Relaxed structures: P63/mmc AuSn(0001) on I41/amd CaCrO4(100)

6 cells of AuSn(0001) on 2 of CaCrO4(100), with [1-100] along [010]; the film is strained by −3.8% and −3.9% in the plane and +5.3% along its normal. The learned potential PET-MAD placed the film on the substrate, for up to three pairs of terminations. DFT then relaxed up to 6 Å on each side of the interface, with the rest of the substrate held and the rest of the film rigid, and the same atoms of each slab alone.

The interface (30 Au, 20 Ca, 20 Cr, 80 O and 30 Sn atoms), relaxed in r2SCAN+rVV10:
180
Lattice="0 7.2173 0 -12.5123 0 0 0 0 46.08" pbc="T T F"
O -9.941 3.602 7.136
O -3.684 3.602 7.136
O -10.39 7.202 7.136
O -4.134 7.202 7.136
O -8.338 1.289 8.31
O -2.082 1.289 8.31
O -11.992 2.297 8.313
O -5.735 2.297 8.313
O -11.995 4.896 8.323
O -5.739 4.896 8.323
O -8.335 5.907 8.326
O -2.079 5.907 8.326
Cr -10.974 3.598 8.366
Cr -4.718 3.598 8.366
Cr -9.357 7.206 8.365
Cr -3.1 7.206 8.365
Ca -7.874 3.598 8.486
Ca -1.618 3.598 8.486
Ca -12.459 7.207 8.485
Ca -6.203 7.207 8.485
O -10.006 3.594 9.706
O -3.75 3.594 9.706
O -10.325 7.212 9.705
O -4.069 7.212 9.705
O -6.808 0.003 10.714
O -0.552 0.003 10.714
O -7.263 3.6 10.714
O -1.007 3.6 10.714
O -8.81 1.297 12.017
O -2.554 1.297 12.017
O -11.522 2.306 12.024
O -5.266 2.306 12.024
Ca -9.397 3.607 11.993
Cr -6.262 3.605 12.015
Ca -3.14 3.607 11.993
Cr -0.006 3.605 12.015
O -11.525 4.906 12.014
O -5.269 4.906 12.014
O -8.805 5.914 12.014
O -2.548 5.914 12.014
Ca -10.934 7.215 11.991
Cr -7.812 7.216 12.013
Ca -4.678 7.215 11.991
Cr -1.556 7.216 12.013
O -6.811 0 13.307
O -0.554 0 13.307
O -7.266 3.609 13.307
O -1.01 3.609 13.307
O -10.394 0 14.297
O -4.138 0 14.297
O -9.939 3.609 14.297
O -3.683 3.609 14.297
Cr -9.384 0 15.607
Ca -6.256 0 15.607
Cr -3.128 0 15.607
Ca 0 0 15.607
O -8.375 1.309 15.607
O -2.119 1.309 15.607
O -11.958 2.299 15.607
O -5.702 2.299 15.607
Cr -10.948 3.609 15.607
Ca -7.82 3.609 15.607
Cr -4.692 3.609 15.607
Ca -1.564 3.609 15.607
O -11.958 4.918 15.607
O -5.702 4.918 15.607
O -8.375 5.908 15.607
O -2.119 5.908 15.607
O -10.394 0 16.916
O -4.138 0 16.916
O -9.939 3.609 16.916
O -3.683 3.609 16.916
O -6.811 0 17.906
O -0.554 0 17.906
O -7.266 3.609 17.906
O -1.01 3.609 17.906
Ca -10.94 0.008 19.207
Ca -4.687 0.002 19.182
Cr -1.555 0.016 19.203
O -8.813 1.293 19.225
O -2.553 1.315 19.189
O -11.516 2.32 19.216
O -5.258 2.306 19.194
Ca -9.386 3.606 19.189
Cr -6.257 3.604 19.198
Ca -3.133 3.619 19.202
Cr -0.005 3.621 19.198
O -11.52 4.921 19.192
O -5.257 4.905 19.213
O -8.815 5.912 19.204
O -2.557 5.933 19.228
Cr -7.812 7.209 19.202
O -0.549 0.039 20.51
O -7.259 3.591 20.507
O -1.014 3.637 20.502
O -6.801 7.193 20.503
O -4.108 0.142 21.481
O -3.726 3.55 21.535
O -9.979 3.687 21.488
O -10.368 7.166 21.553
Ca -12.478 0.005 22.743
Ca -6.207 0.038 22.726
O -8.263 1.326 22.704
O -12.054 2.311 22.727
Ca -7.838 3.645 22.723
Ca -1.592 3.627 22.725
O -2.054 5.948 22.694
Cr -9.302 0.044 22.801
Cr -3.098 0.01 22.765
Cr -11.007 3.587 22.765
O -5.752 4.928 22.782
Cr -4.699 3.66 22.853
O -2.129 1.32 23.033
O -11.967 4.918 22.976
O -8.326 5.943 22.987
O -5.668 2.342 23.079
O -9.97 3.364 24.082
O -3.611 3.903 24.137
O -4.158 6.938 24.072
O -10.24 0.3 24.179
Sn -3.525 5.542 25.616
Sn -9.744 1.914 25.663
Au -7.036 2.018 25.983
Au -0.813 5.585 25.975
Au -2.072 0.713 26.328
Au -8.35 4.347 26.407
Sn -4.468 1.766 26.747
Sn -10.758 5.397 26.726
Sn -0.988 3.087 26.808
Sn -7.217 6.718 26.773
Au -11.703 0.88 27.127
Au -5.436 4.469 27.096
Au -9.366 7.04 28.534
Au -11.428 3.387 28.586
Au -3.124 3.433 28.556
Au -5.173 6.971 28.582
Au -7.29 3.244 28.714
Au -1.057 6.854 28.704
Sn -9.409 2.149 30.069
Sn -5.169 2.119 30.068
Sn -1.078 2.172 30.069
Sn -11.431 5.74 30.07
Sn -7.336 5.782 30.065
Sn -3.156 5.761 30.075
Au -11.497 3.359 31.566
Au -7.327 3.359 31.566
Au -3.156 3.359 31.566
Au -9.412 6.968 31.566
Au -5.241 6.968 31.566
Au -1.071 6.968 31.566
Sn -11.497 0.953 33.036
Sn -7.327 0.953 33.036
Sn -3.156 0.953 33.036
Sn -9.412 4.562 33.036
Sn -5.241 4.562 33.036
Sn -1.071 4.562 33.036
Au -11.499 3.361 34.507
Au -7.329 3.361 34.507
Au -3.158 3.361 34.507
Au -9.414 6.97 34.507
Au -5.243 6.97 34.507
Au -1.073 6.97 34.507
Sn -9.413 2.159 35.999
Sn -5.243 2.159 35.999
Sn -1.072 2.159 35.999
Sn -11.499 5.767 35.999
Sn -7.328 5.767 35.999
Sn -3.157 5.767 35.999
Au -11.501 3.362 37.521
Au -7.33 3.362 37.521
Au -3.159 3.362 37.521
Au -9.416 6.97 37.521
Au -5.245 6.97 37.521
Au -1.074 6.97 37.521
Sn -11.501 0.954 38.908
Sn -7.33 0.954 38.908
Sn -3.16 0.954 38.908
Sn -9.416 4.563 38.908
Sn -5.245 4.563 38.908
Sn -1.074 4.563 38.908

The strained slab of P63/mmc AuSn(0001) alone (30 Au and 30 Sn atoms), relaxed in r2SCAN+rVV10:
60
Lattice="0 7.2173 0 -12.5123 0 0 0 0 26.88" pbc="T T F"
Au -6.786 2.037 7.016
Au -0.532 5.645 7.049
Au -1.936 0.775 7.195
Au -8.184 4.393 7.158
Sn -3.219 5.627 7.628
Sn -9.453 2.035 7.698
Sn -0.863 3.123 7.707
Sn -7.114 6.735 7.705
Sn -4.298 1.722 7.843
Sn -10.544 5.33 7.832
Au -11.73 0.759 8.092
Au -5.484 4.364 8.095
Au -11.364 3.292 9.601
Au -2.98 3.472 9.57
Au -5.096 6.897 9.599
Au -9.227 7.057 9.577
Au -7.395 3.199 9.72
Au -1.125 6.809 9.728
Sn -5.162 2.128 11.044
Sn -11.412 5.733 11.046
Sn -1.041 2.143 11.091
Sn -7.287 5.746 11.097
Sn -9.401 2.132 11.241
Sn -3.146 5.743 11.239
Au -11.485 3.353 12.591
Au -7.315 3.353 12.591
Au -3.144 3.353 12.591
Au -9.4 6.961 12.591
Au -5.229 6.961 12.591
Au -1.058 6.961 12.591
Sn -11.485 0.947 14.061
Sn -7.315 0.947 14.061
Sn -3.144 0.947 14.061
Sn -9.4 4.556 14.061
Sn -5.229 4.556 14.061
Sn -1.058 4.556 14.061
Au -11.488 3.355 15.532
Au -7.317 3.355 15.532
Au -3.146 3.355 15.532
Au -9.402 6.964 15.532
Au -5.231 6.964 15.532
Au -1.06 6.964 15.532
Sn -9.401 2.152 17.024
Sn -5.231 2.152 17.024
Sn -1.06 2.152 17.024
Sn -11.487 5.761 17.024
Sn -7.316 5.761 17.024
Sn -3.145 5.761 17.024
Au -11.489 3.355 18.546
Au -7.318 3.355 18.546
Au -3.147 3.355 18.546
Au -9.404 6.964 18.546
Au -5.233 6.964 18.546
Au -1.062 6.964 18.546
Sn -11.489 0.948 19.932
Sn -7.319 0.948 19.932
Sn -3.148 0.948 19.932
Sn -9.404 4.556 19.932
Sn -5.233 4.556 19.932
Sn -1.062 4.556 19.932

The interface (30 Au, 20 Ca, 20 Cr, 80 O and 30 Sn atoms), relaxed in r2SCAN+rVV10:
180
Lattice="0 7.2173 0 -12.5123 0 0 0 0 46.08" pbc="T T F"
O -9.941 3.602 7.026
O -3.684 3.602 7.026
O -10.39 7.202 7.026
O -4.134 7.202 7.026
O -8.338 1.289 8.2
O -2.082 1.289 8.2
O -11.992 2.297 8.203
O -5.735 2.297 8.203
O -11.995 4.896 8.213
O -5.739 4.896 8.213
O -8.335 5.907 8.217
O -2.079 5.907 8.217
Cr -10.974 3.598 8.256
Cr -4.718 3.598 8.256
Cr -9.357 7.206 8.255
Cr -3.1 7.206 8.255
Ca -7.874 3.598 8.376
Ca -1.618 3.598 8.376
Ca -12.459 7.207 8.375
Ca -6.203 7.207 8.375
O -10.006 3.594 9.596
O -3.75 3.594 9.596
O -10.325 7.212 9.595
O -4.069 7.212 9.595
O -6.808 0.003 10.604
O -0.552 0.003 10.604
O -7.263 3.6 10.604
O -1.007 3.6 10.604
O -8.81 1.297 11.907
O -2.554 1.297 11.907
O -11.522 2.306 11.914
O -5.266 2.306 11.914
Ca -9.397 3.607 11.883
Cr -6.262 3.605 11.905
Ca -3.14 3.607 11.883
Cr -0.006 3.605 11.905
O -11.525 4.906 11.904
O -5.269 4.906 11.904
O -8.805 5.914 11.904
O -2.548 5.914 11.904
Ca -10.934 7.215 11.881
Cr -7.812 7.216 11.903
Ca -4.678 7.215 11.881
Cr -1.556 7.216 11.903
O -6.811 0 13.197
O -0.554 0 13.197
O -7.266 3.609 13.197
O -1.01 3.609 13.197
O -10.394 0 14.187
O -4.138 0 14.187
O -9.939 3.609 14.187
O -3.683 3.609 14.187
Cr -9.384 0 15.497
Ca -6.256 0 15.497
Cr -3.128 0 15.497
Ca 0 0 15.497
O -8.375 1.309 15.497
O -2.119 1.309 15.497
O -11.958 2.299 15.497
O -5.702 2.299 15.497
Cr -10.948 3.609 15.497
Ca -7.82 3.609 15.497
Cr -4.692 3.609 15.497
Ca -1.564 3.609 15.497
O -11.958 4.918 15.497
O -5.702 4.918 15.497
O -8.375 5.908 15.497
O -2.119 5.908 15.497
O -10.394 0 16.806
O -4.138 0 16.806
O -9.939 3.609 16.806
O -3.683 3.609 16.806
O -6.811 0 17.796
O -0.554 0 17.796
O -7.266 3.609 17.796
O -1.01 3.609 17.796
Ca -10.945 0.014 19.095
Cr -7.818 0.009 19.084
Ca -4.681 0.019 19.09
Cr -1.563 0.022 19.088
O -8.808 1.314 19.092
O -2.564 1.32 19.069
O -11.506 2.325 19.1
O -5.26 2.328 19.119
Ca -9.387 3.623 19.094
Cr -6.257 3.631 19.088
Ca -3.139 3.628 19.09
Cr -0.002 3.619 19.084
O -11.524 4.924 19.09
O -5.256 4.928 19.069
O -8.826 5.932 19.098
O -2.561 5.937 19.119
O -6.806 0.002 20.387
O -0.563 0.052 20.397
O -1.013 3.614 20.387
O -7.258 3.661 20.397
O -10.387 0.103 21.427
O -4.096 0.141 21.425
O -9.947 3.722 21.426
O -3.722 3.747 21.424
Ca -6.234 0.142 22.572
Ca -12.49 0.168 22.612
Ca -7.841 3.78 22.611
Ca -1.585 3.75 22.571
Cr -9.339 0.194 22.694
O -8.306 1.482 22.701
Cr -10.992 3.797 22.697
O -12.024 5.086 22.719
Cr -3.127 0.136 22.753
O -2.098 1.431 22.846
O -5.683 2.43 22.804
Cr -4.693 3.747 22.75
O -5.726 5.04 22.832
O -2.132 6.039 22.801
O -11.994 2.474 22.869
O -8.337 6.089 22.885
O -4.229 0.136 24.057
O -10.288 0.189 24.094
O -10.035 3.781 24.094
O -3.595 3.759 24.055
Sn -9.308 6.406 25.834
Sn -10.985 2.799 25.85
Sn -7.062 2.798 25.856
Sn -3.004 2.881 25.948
Sn -0.718 6.402 25.853
Sn -4.775 6.493 25.963
Au -0.754 1.667 27.024
Au -7.024 5.281 27.027
Au -9.036 1.557 27.285
Au -5.02 1.667 27.293
Au -11.253 5.173 27.286
Au -2.756 5.266 27.291
Sn -11.247 0.459 28.69
Sn -2.802 0.502 28.742
Sn -9.039 4.07 28.683
Sn -4.971 4.108 28.749
Sn -7.013 0.419 28.826
Sn -0.764 4.025 28.825
Au -9.119 1.716 30.207
Au -4.92 1.718 30.219
Au -0.753 1.669 30.212
Au -11.167 5.321 30.208
Au -7.022 5.277 30.212
Au -2.853 5.329 30.218
Sn -11.186 2.916 31.687
Sn -7.016 2.916 31.687
Sn -2.845 2.916 31.687
Sn -9.101 6.525 31.687
Sn -4.93 6.525 31.687
Sn -0.759 6.525 31.687
Au -9.101 1.713 33.157
Au -4.93 1.713 33.157
Au -0.759 1.713 33.157
Au -11.186 5.322 33.157
Au -7.016 5.322 33.157
Au -2.845 5.322 33.157
Sn -11.182 0.513 34.629
Sn -7.012 0.513 34.629
Sn -2.841 0.513 34.629
Sn -9.097 4.122 34.629
Sn -4.926 4.122 34.629
Sn -0.755 4.122 34.629
Au -9.098 1.715 36.09
Au -4.927 1.715 36.09
Au -0.756 1.715 36.09
Au -11.183 5.324 36.09
Au -7.012 5.324 36.09
Au -2.841 5.324 36.09
Sn -11.186 2.913 37.737
Sn -7.015 2.913 37.737
Sn -2.844 2.913 37.737
Sn -9.1 6.521 37.737
Sn -4.929 6.521 37.737
Sn -0.759 6.521 37.737
Au -9.1 1.71 39.048
Au -4.929 1.71 39.048
Au -0.758 1.71 39.048
Au -11.185 5.319 39.048
Au -7.014 5.319 39.048
Au -2.844 5.319 39.048

The strained slab of P63/mmc AuSn(0001) alone (30 Au and 30 Sn atoms), relaxed in r2SCAN+rVV10:
60
Lattice="0 7.2173 0 -12.5123 0 0 0 0 26.88" pbc="T T F"
Sn -11.183 3.026 6.874
Sn -7.014 3.026 6.874
Sn -2.841 3.024 6.873
Sn -9.098 6.635 6.873
Sn -4.925 6.635 6.873
Sn -0.758 6.635 6.873
Au -9.099 1.834 8.287
Au -4.928 1.835 8.284
Au -0.756 1.834 8.286
Au -11.185 5.445 8.282
Au -7.011 5.445 8.283
Au -2.842 5.442 8.285
Sn -11.183 0.635 9.739
Sn -7.012 0.636 9.737
Sn -2.842 0.635 9.736
Sn -9.098 4.246 9.734
Sn -4.928 4.244 9.737
Sn -0.755 4.245 9.737
Au -9.097 1.853 11.239
Au -4.926 1.852 11.239
Au -0.756 1.851 11.239
Au -11.182 5.46 11.239
Au -7.012 5.46 11.239
Au -2.841 5.46 11.239
Sn -11.182 3.053 12.699
Sn -7.011 3.053 12.699
Sn -2.84 3.053 12.699
Sn -9.096 6.662 12.699
Sn -4.926 6.662 12.699
Sn -0.755 6.662 12.699
Au -9.096 1.85 14.169
Au -4.926 1.85 14.169
Au -0.755 1.85 14.169
Au -11.182 5.459 14.169
Au -7.011 5.459 14.169
Au -2.84 5.459 14.169
Sn -11.178 0.65 15.641
Sn -7.007 0.65 15.641
Sn -2.836 0.65 15.641
Sn -9.092 4.259 15.641
Sn -4.922 4.259 15.641
Sn -0.751 4.259 15.641
Au -9.093 1.852 17.102
Au -4.922 1.852 17.102
Au -0.751 1.852 17.102
Au -11.178 5.461 17.102
Au -7.008 5.461 17.102
Au -2.837 5.461 17.102
Sn -11.181 3.05 18.749
Sn -7.01 3.05 18.749
Sn -2.84 3.05 18.749
Sn -9.096 6.659 18.749
Sn -4.925 6.659 18.749
Sn -0.754 6.659 18.749
Au -9.095 1.847 20.06
Au -4.924 1.847 20.06
Au -0.754 1.847 20.06
Au -11.181 5.456 20.06
Au -7.01 5.456 20.06
Au -2.839 5.456 20.06
